Relaxed crystal structures

Ba3Sn2 (R-3), relaxed in r2SCAN+rVV10:
{"group": "R-3", "cell": {"a": 10.856, "c": 19.513}, "sites": [["Ba", "3a", 0, 0, 0], ["Ba", "6c", 0, 0, 0.1996], ["Ba", "18f", 0.0887, 0.402, 0.0754], ["Sn", "18f", 0.3128, 0.2359, 0.1021]]}
